Relaxed structures: amorphous Al40Si25P20Ti15 oxide

A learned potential made each cell by melting and quenching, and DFT then relaxed it at 0 K.

A cell of the glass, with its volume free (Al13O65P7Si9Ti5), relaxed in r2SCAN+rVV10:
99
Lattice="10.8212 0 0 0 10.8212 0 0 0 10.8212" pbc="T T T"
O 8.623 8.194 0.327
O 4.834 3.078 0.403
O 0.914 10.462 0.41
O 7.604 2.189 0.486
O 0.731 5.194 0.529
P 9.087 1.803 0.563
O 8.85 5.345 0.624
O 9.994 2.946 0.846
O 4.989 5.825 0.975
Si 7.236 8.227 1.192
Al 6.138 2.522 1.343
Ti 10.253 4.828 1.623
O 7.001 9.719 1.643
O 2.964 10.536 1.574
O 9.181 0.736 1.698
Si 1.41 10.105 1.921
O 5.479 1.132 2.249
O 1.165 8.503 2.234
O 7.088 7.076 2.278
O 2.717 2.464 2.351
O 6.428 3.995 2.368
Al 3.705 1.029 2.523
Al 5.846 5.889 2.551
O 10.395 6.583 2.641
O 0.662 3.858 2.893
O 0.635 0.095 3.046
Al 6.331 10.515 3.001
O 8.831 4.271 3.227
P 0.025 7.894 3.157
Ti 9.585 0.077 3.336
O 4.474 6.819 3.269
O 9.727 8.941 3.29
P 1.909 3.238 3.412
P 7.435 4.016 3.628
O 5.209 9.251 3.604
O 7.673 0.162 4.021
O 2.882 4.319 3.984
O 3.682 0.575 4.167
P 4.579 8.016 4.182
O 6.698 5.286 4.252
O 7.188 2.763 4.425
O 0.686 7.728 4.549
O 9.745 1.423 4.553
O 1.576 2.29 4.598
O 3.21 8.357 4.816
Al 8.071 1.413 5.359
O 5.422 7.511 5.392
Al 10.816 2.41 5.65
Ti 3.564 1.408 5.725
Al 3.014 4.598 5.688
O 0.261 4.148 5.919
Ti 1.81 7.912 5.987
O 5.261 1.806 6.119
O 4.651 4.955 6.226
Ti 6.284 5.74 6.208
O 8.932 2.774 6.405
O 2.052 5.936 6.364
O 3.139 3.108 6.587
O 8.367 5.569 6.58
O 8.451 8.346 6.632
O 8.157 0.239 6.683
O 0.51 1.166 6.756
O 1.096 9.334 6.77
O 10.625 6.713 6.913
O 3.042 0.179 6.956
Si 0.636 5.262 6.982
O 6 9.616 6.987
Al 4.959 3.254 7.089
O 6.652 3.968 7.056
Al 5.136 8.169 7.056
Si 9.048 6.964 7.181
Si 7.579 9.701 7.249
Si 1.476 0.045 7.299
Si 8.272 3.946 7.258
O 3.444 8 7.531
O 6.205 6.85 7.557
O 0.699 4.69 8.445
O 4.779 2.925 8.79
O 8.716 4.122 8.76
O 1.372 0.12 8.932
O 8.81 6.93 8.859
O 7.739 9.408 8.868
Si 3.143 7.761 9.164
O 10.259 9.109 9.282
O 1.888 6.845 9.421
O 4.4 6.723 9.535
Si 8.842 8.484 9.592
Al 10.7 10.667 9.827
Al 1.584 5.167 9.858
Al 8.292 5.374 9.857
O 6.55 5.552 9.886
O 3.264 9.158 9.921
P 3.909 2.856 10.032
O 2.856 3.941 10.009
O 9.485 1.05 10.103
O 3.32 1.448 10.216
Al 2.586 10.691 10.355
P 5.521 6.455 10.534
O 6.109 7.859 10.817

A cell of the glass, with its volume free (Al15O66P7Si8Ti5), relaxed in r2SCAN+rVV10:
101
Lattice="11.0233 0 0 0 11.0233 0 0 0 11.0233" pbc="T T T"
Al 10.701 10.081 0.049
Al 3.699 1.219 0.364
O 3.067 5.401 0.544
O 6.404 6.114 0.707
O 0.088 2.928 0.8
Si 10.477 4.417 0.818
O 2.083 1.04 0.935
P 8.094 2.86 1.044
O 8.801 4.209 0.966
O 10.765 8.649 1.04
O 6.597 3.232 1.338
O 10.429 0.301 1.371
O 4.694 1.692 1.751
Ti 0.725 1.556 1.858
O 6.569 8.341 1.9
P 6.151 6.888 1.985
O 8.625 2.051 2.189
O 10.944 5.097 2.21
Al 3.564 5.476 2.19
O 4.676 6.824 2.347
P 5.436 2.855 2.365
O 8.773 9.596 2.43
O 4.596 4.082 2.471
Si 10.099 8.601 2.501
Al 8.949 0.351 2.635
O 9.471 7.158 2.895
O 7.009 6.192 3.101
Al 7.104 9.396 3.236
O 1.084 3.05 3.296
O 2.287 5.454 3.311
O 7.261 0.159 3.365
Si 0.889 4.71 3.456
O 1.448 0.551 3.596
O 6.041 2.511 3.704
O 11.01 9.144 3.755
Si 8.331 6.74 3.963
O 9.879 0.508 4.102
O 5.757 9.381 4.374
Al 1.787 2.009 4.536
O 7.855 8.19 4.617
Al 6.688 1.148 4.701
Ti 0.203 10.673 4.755
O 3.249 2.747 5.023
O 0.294 4.95 4.953
O 8.765 5.608 4.984
O 4.661 6.743 4.993
Al 4.49 8.512 5.113
O 2.891 9.137 5.168
O 8.02 1.826 5.707
O 5.226 4.423 5.723
O 0.723 1.487 5.815
O 5.338 1.538 5.93
Si 4.509 2.978 5.925
Al 6.952 8.936 6.042
P 4.515 5.775 6.14
O 7.165 10.716 6.177
Ti 10.021 5.048 6.29
O 3.045 5.439 6.342
P 8.23 0.718 6.739
O 5.331 8.698 6.721
O 0.613 9.842 6.746
O 10.069 3.329 6.845
O 9.55 11.016 6.772
Ti 2.435 9.503 6.857
Si 0.353 2.371 7.135
O 3.123 0.109 7.236
O 1.626 3.281 7.39
O 5.158 6.249 7.423
O 7.989 8.262 7.355
Al 4.554 0.955 7.473
Al 1.905 4.943 7.544
O 8.76 5.844 7.531
O 4.306 2.826 7.631
O 0.352 5.747 7.657
O 3.028 8.18 7.867
O 7.89 1.196 8.146
Al 4.715 7.897 8.236
P 8.411 7.125 8.281
O 0.145 1.382 8.402
Ti 10.883 10.632 8.359
O 5.48 0.432 8.78
O 3.019 4.767 9.019
O 9.69 7.553 9.05
Si 4.213 3.564 9.171
O 7.261 6.798 9.238
Al 0.024 6.42 9.322
O 5.49 9.039 9.381
O 5.56 4.305 9.582
O 0.831 10.025 9.711
Al 8.119 0.663 9.803
O 4.425 6.813 9.797
O 1.657 6.853 9.757
O 9.489 10.616 9.824
P 5.531 10.431 9.932
Al 5.991 5.925 10.049
O 3.773 2.389 10.123
Si 2.983 6.09 10.147
O 10.633 5.24 10.506
O 6.873 10.732 10.606
O 8.155 2.144 10.742
O 4.375 10.708 10.883

A cell of the glass, with its volume free (Al13O65P7Si9Ti5), relaxed in r2SCAN+rVV10:
99
Lattice="11.0588 0 0 0 11.0588 0 0 0 11.0588" pbc="T T T"
O 9.804 5.06 0.178
O 5.402 7.362 0.168
O 2.851 0.397 0.361
Al 3.345 9.832 0.439
Ti 1.917 1.938 0.56
O 7.161 9.107 0.552
O 7.445 3.323 0.71
O 5.13 4.134 0.719
O 10.571 8.043 0.713
O 0.584 3.454 0.76
O 1.949 8.76 0.763
P 5.913 8.434 1.15
O 0.274 0.498 1.332
P 10.748 4.543 1.285
O 4.798 9.483 1.288
Al 8.13 10.363 1.267
P 6.374 3.92 1.63
O 7.154 0.709 1.678
O 0.455 5.788 1.806
O 6.878 5.237 2.142
Al 10.778 7.313 2.317
O 2.294 2.058 2.356
O 9.899 3.958 2.446
O 6.279 7.867 2.477
O 9.273 10.09 2.526
O 5.98 2.932 2.701
Al 6.071 1.19 3.045
O 0.464 8.762 3.041
Ti 10.765 10.895 2.973
O 4.418 0.622 3.11
O 4.451 6.14 3.107
Si 2.932 1.052 3.444
Al 6.205 6.303 3.419
O 9.543 6.761 3.383
O 3.105 8.388 3.546
O 1.899 10.755 3.53
O 10.504 1.462 3.823
Al 10.585 3.2 3.86
Si 1.775 9.163 3.915
O 1.044 4.074 4.057
Si 3.612 6.953 4.147
O 2.171 6.214 4.525
O 7.381 7.2 4.538
O 6.685 0.966 4.647
O 6.129 4.918 4.623
P 8.835 6.913 4.733
O 2.708 1.701 4.918
O 10.42 10.515 5.097
P 1.558 4.964 5.162
O 1.269 8.836 5.427
O 10.042 3.143 5.536
O 4.451 7.231 5.477
O 9.579 8.066 5.46
O 4.789 2.997 5.625
O 8.965 5.669 5.585
Al 10.189 1.22 5.784
P 5.944 4.036 5.782
Si 10.75 9.14 5.838
O 7.204 3.179 6.011
O 2.646 4.217 5.952
Si 7.166 1.483 6.074
Si 3.236 2.674 6.074
O 0.502 5.419 6.14
O 8.603 0.98 6.473
Al 10.007 4.603 6.49
O 0.347 1.18 6.982
O 5.609 4.818 7.031
Al 4.35 7.926 7.008
O 6.091 1.31 7.32
O 4.598 9.623 7.292
O 2.909 2.117 7.531
O 10.86 9.003 7.454
O 2.678 7.775 7.685
Al 1.513 1.193 8.182
O 9.799 4.654 8.194
O 5.328 7.197 8.313
Ti 1.339 8.716 8.333
O 2.217 10.474 8.266
Si 3.83 10.208 8.542
Al 5.85 5.495 8.565
Si 5.589 1.539 8.818
O 4.393 0.504 9.152
O 5.184 3.072 9.251
O 7.293 5.117 9.398
Ti 8.921 4.409 9.695
O 4.329 5.426 9.687
Al 4.419 7.31 9.819
O 1.109 7.511 9.834
O 3.761 9.069 9.828
O 6.713 1.093 9.883
O 0.846 1.351 9.851
O 9.043 2.591 9.907
O 0.338 9.739 10.136
Si 4.328 3.907 10.383
Al 10.809 0.284 10.713
O 2.971 3.161 10.694
O 9.074 0.125 11.024
Ti 7.935 1.682 10.99
P 0.709 8.477 10.963

A cell of the glass, with its volume free (Al14O64P6Si8Ti6), relaxed in r2SCAN+rVV10:
98
Lattice="11.0027 0 0 0 11.0027 0 0 0 11.0027" pbc="T T T"
Si 3.702 7.015 0.071
O 6.03 9.817 0.134
Si 0.675 9.16 0.281
O 8.675 0.302 0.374
O 6.549 2.408 0.375
O 7.827 7.392 0.354
O 3.072 2.592 0.598
Ti 6.721 0.386 0.721
O 10.088 9.087 0.846
Si 6.554 6.532 1.049
O 7.158 5.061 1.114
Al 9.242 7.627 1.407
Al 6.378 3.651 1.617
O 3.055 6.841 1.568
O 1.528 8.996 1.657
O 4.691 4.147 1.911
Al 8.922 10.224 1.896
Si 3.666 2.941 2.043
O 10.007 6.229 2.05
O 7.271 10.946 2.287
O 6.081 7.198 2.395
O 4.597 1.652 2.545
Si 2.26 7.872 2.578
O 8.449 8.587 2.654
O 6.764 2.775 3.123
O 2.428 2.923 3.094
O 10.029 10.583 3.207
O 0.696 4.512 3.293
Si 10.924 5.96 3.323
O 1.075 7.075 3.43
Al 7.106 7.926 3.573
P 5.53 2.108 3.739
O 3.231 8.537 3.667
P 1.762 3.822 4.17
O 5.816 0.809 4.449
O 7.702 6.429 4.353
O 4.764 3.117 4.562
O 6.172 8.922 4.624
O 2.755 4.799 4.744
O 10.018 5.658 4.69
P 9.982 10.813 4.7
O 4.801 6.423 4.866
Ti 4.548 8.158 4.923
O 0.334 0.416 5.04
O 8.771 0.742 4.961
Al 4.474 4.774 5.247
O 1.132 2.997 5.258
P 8.639 5.874 5.375
O 9.859 9.614 5.678
Ti 7.084 0.643 5.789
O 8.118 4.553 6.003
O 3.037 10.857 5.971
Al 1.359 10.846 6.317
O 7.06 2.287 6.387
O 8.879 6.817 6.517
O 5.498 4.516 6.609
O 4.179 8.692 6.638
Si 6.883 3.831 6.929
Al 1.162 2.838 7.04
O 7.819 10.379 6.956
O 5.471 0.102 7.117
Si 4.04 10.251 7.078
O 1.218 1.151 7.472
O 10.59 3.391 7.646
O 2.371 3.937 7.669
O 0.894 9.665 7.69
Ti 9.473 9.739 7.674
O 1.359 6.564 7.922
Al 8.91 6.624 8.25
Al 6.705 10.506 8.336
O 9.975 8.036 8.377
O 7.077 3.714 8.517
Al 0.745 8.057 8.548
O 9.869 0.209 8.563
O 3.326 10.417 8.594
O 7.274 6.914 8.727
Al 1.598 0.106 8.926
Ti 1.977 5.196 8.87
O 5.554 9.241 8.856
O 9.393 5.128 8.961
P 10.247 3.867 9.062
O 8.044 9.462 9.16
O 7.148 0.993 9.318
O 4.579 2.654 9.544
O 2.285 1.624 9.604
Al 6.348 2.605 9.611
Al 8.962 1.048 9.805
O 9.529 2.739 9.829
O 0.542 4.293 9.778
Ti 6.861 8.227 9.792
O 3.162 5.828 10.109
Al 4.398 9.876 10.094
P 3.558 1.837 10.333
O 0.835 7.907 10.282
O 0.953 10.505 10.45
O 3.482 8.528 10.613
O 4.271 0.55 10.812
O 5.379 6.831 10.946

A cell of the glass, with its volume free (Al13O65P7Si9Ti5), relaxed in r2SCAN+rVV10:
99
Lattice="10.9777 0 0 0 10.9777 0 0 0 10.9777" pbc="T T T"
Ti 6.606 8.45 0.01
O 1.507 6.477 0.172
O 10.36 8.375 0.169
O 3.02 4.308 0.639
O 4.764 2.49 0.792
O 6.716 4.132 0.78
O 0.455 4.287 0.882
O 9.278 2.263 0.958
Al 0.622 7.618 1.048
Si 2.027 1.096 1.168
O 9.091 10.668 1.397
O 8.873 5.029 1.464
O 0.506 0.877 1.597
P 3.699 3.311 1.57
O 7.311 8.415 1.646
O 2.874 10.73 1.624
Si 9.89 0.99 1.779
P 7.463 4.631 1.974
Si 10.419 4.816 1.97
O 1.511 8.707 2.003
O 2.682 2.299 2.136
O 10.779 6.429 2.384
Al 8.468 9.439 2.4
O 6.741 5.789 2.555
P 2.613 9.544 2.618
O 4.382 4.022 2.7
O 3.867 8.688 2.774
O 7.621 3.501 3.024
O 9.861 8.555 3.115
O 9.64 1.332 3.386
O 10.346 3.997 3.361
P 10.022 7.171 3.679
O 2.111 10.122 3.94
O 7.781 10.135 3.867
Ti 9.065 2.88 3.993
O 8.745 6.455 3.976
O 2.323 5.322 4.139
Al 4.025 4.822 4.229
Al 6.832 6.426 4.21
O 4.959 6.321 4.273
Al 4.418 7.997 4.373
O 6.608 8.118 4.694
O 0.05 7.06 4.801
P 7.458 9.368 5.144
O 2.759 7.69 5.229
O 4.424 9.492 5.225
O 4.04 3.67 5.496
O 7.007 5.224 5.484
Ti 1.664 6.202 5.458
Al 2.594 9.519 5.566
O 8.775 8.795 5.743
O 8.923 3.125 5.806
O 6.755 10.207 6.147
O 4.867 1.205 6.268
O 0.708 4.695 6.322
O 1.01 9.311 6.531
Al 4.986 10.47 6.601
Si 4.484 2.671 6.666
Al 10.31 3.747 6.743
Ti 10.202 9.42 6.836
Ti 7.353 4.284 6.851
O 9.954 0.146 7.044
O 3.154 10.414 7.008
O 5.934 3.293 7.219
O 2.686 5.592 7.199
O 0.347 2.645 7.621
O 9.221 4.781 7.612
Al 1.771 3.986 7.716
O 3.135 2.704 7.779
O 4.853 6.739 7.764
O 2.469 7.842 8.112
P 3.374 6.634 8.179
Al 2.109 9.635 8.177
Al 10.78 1.094 8.27
O 5.362 9.829 8.276
O 7.121 5.411 8.507
O 10.251 8.657 8.491
O 1.324 0.28 8.632
Al 2.757 1.343 9.043
Si 8.65 5.215 9.08
Al 5.428 5.77 9.303
O 4.439 0.873 9.38
O 1.409 4.351 9.391
O 9.578 1.393 9.473
P 4.625 10.313 9.514
O 3.54 5.99 9.55
O 5.266 4.031 9.684
O 9.361 6.477 9.709
O 3.194 9.759 9.653
Si 9.5 8.116 9.827
O 8.027 8.751 9.896
O 8.832 3.907 9.986
O 7.089 2.019 10.379
Si 8.711 2.335 10.396
O 6.01 6.854 10.555
O 2.219 1.653 10.681
Si 5.925 3.084 10.74
O 5.423 9.926 10.764
Si 1.66 4.923 10.85

A cell of the glass, with its volume free (Al15O68P7Si9Ti5), relaxed in r2SCAN+rVV10:
104
Lattice="10.9337 0 0 0 10.9337 0 0 0 10.9337" pbc="T T T"
P 9.054 10.827 0.041
O 3.758 2.241 0.085
O 7.604 10.381 0.176
Al 1.972 7.415 0.35
P 7.626 6.962 0.461
O 10.271 3.621 0.65
Si 2.245 2.243 0.91
O 1.899 9.108 1.16
O 9.966 10.407 1.201
Al 0.136 9.087 1.255
Si 6.921 3.037 1.365
O 6.636 6.271 1.426
O 8.595 7.697 1.398
O 4.073 5.792 1.635
O 6.62 1.49 1.716
O 2.158 3.604 1.723
O 4.663 10.49 1.718
O 2.217 0.904 1.793
Al 2.956 10.267 1.948
P 9.766 4.036 1.992
O 8.255 3.69 2.116
O 5.72 3.845 2.083
O 9.991 5.532 2.092
Si 5.488 5.432 2.223
O 1.799 6.659 2.18
Si 5.721 0.434 2.545
Al 2.693 5.072 2.451
Al 9.473 7.031 2.763
O 10.771 8.28 2.838
O 10.444 3.371 3.184
O 6.792 10.321 3.276
O 2.666 9.263 3.455
Ti 1.479 7.715 3.651
O 4.951 1.089 3.803
O 5.72 5.748 3.815
O 7.172 8.015 4.013
O 3.054 5.038 4.146
O 8.973 6.374 4.348
P 6.606 9.338 4.44
O 8.206 2.11 4.507
Al 9.887 2.428 4.56
O 0.501 6.75 4.844
O 0.223 1.253 4.87
Ti 7.044 6.216 4.939
O 5.147 9.205 4.864
Al 3.451 9.512 4.999
O 5.39 3.041 5.197
O 3.204 0.258 5.306
Si 4.47 1.555 5.298
Al 4.005 4.205 5.299
Al 1.817 1.317 5.542
O 3.094 2.602 5.53
Al 7.167 2.97 5.555
O 7.497 4.689 5.599
Si 9.997 6.748 5.619
O 7.388 9.874 5.649
O 2.331 8.321 5.675
O 9.497 8.259 5.9
O 10.063 2.927 6.334
O 6.253 6.874 6.577
Si 8.65 9.426 6.635
O 5.187 0.951 6.66
O 4.583 5.058 6.789
O 9.922 5.743 6.835
O 9.489 10.736 6.85
Al 10.423 1.232 6.903
O 1.24 0.806 7.102
O 7.251 2.464 7.229
Si 1.965 7.868 7.212
O 2.193 6.305 7.491
Al 10.175 4.184 7.565
P 5.585 5.902 7.561
Si 6.221 1.424 7.833
O 0.574 8.363 7.826
O 3.234 8.656 7.968
O 8.016 8.738 7.967
O 0.821 4.05 8.366
O 6.558 5.127 8.411
O 6.941 0.18 8.545
O 4.759 6.768 8.616
O 3.122 1.567 8.705
O 10.536 1.617 8.673
Ti 2.151 5.087 8.877
Ti 1.348 0.988 8.971
O 9.23 3.836 9.033
O 5.414 2.182 9.089
P 4.201 8.195 9.08
O 5.283 9.222 9.101
O 3.676 3.968 9.215
Al 0.067 9.052 9.335
Ti 7.181 9.534 9.386
P 3.987 2.509 9.512
Al 7.724 4.5 9.616
O 1.245 10.317 9.629
O 9.468 9.955 9.72
Al 10.222 2.655 10.106
O 1.828 5.89 10.389
O 3.476 7.955 10.365
O 6.915 7.919 10.487
O 1.157 2.144 10.584
O 8.298 5.889 10.565
O 9.158 1.381 10.815
O 7.033 3.418 10.762
O 0.232 8.014 10.766
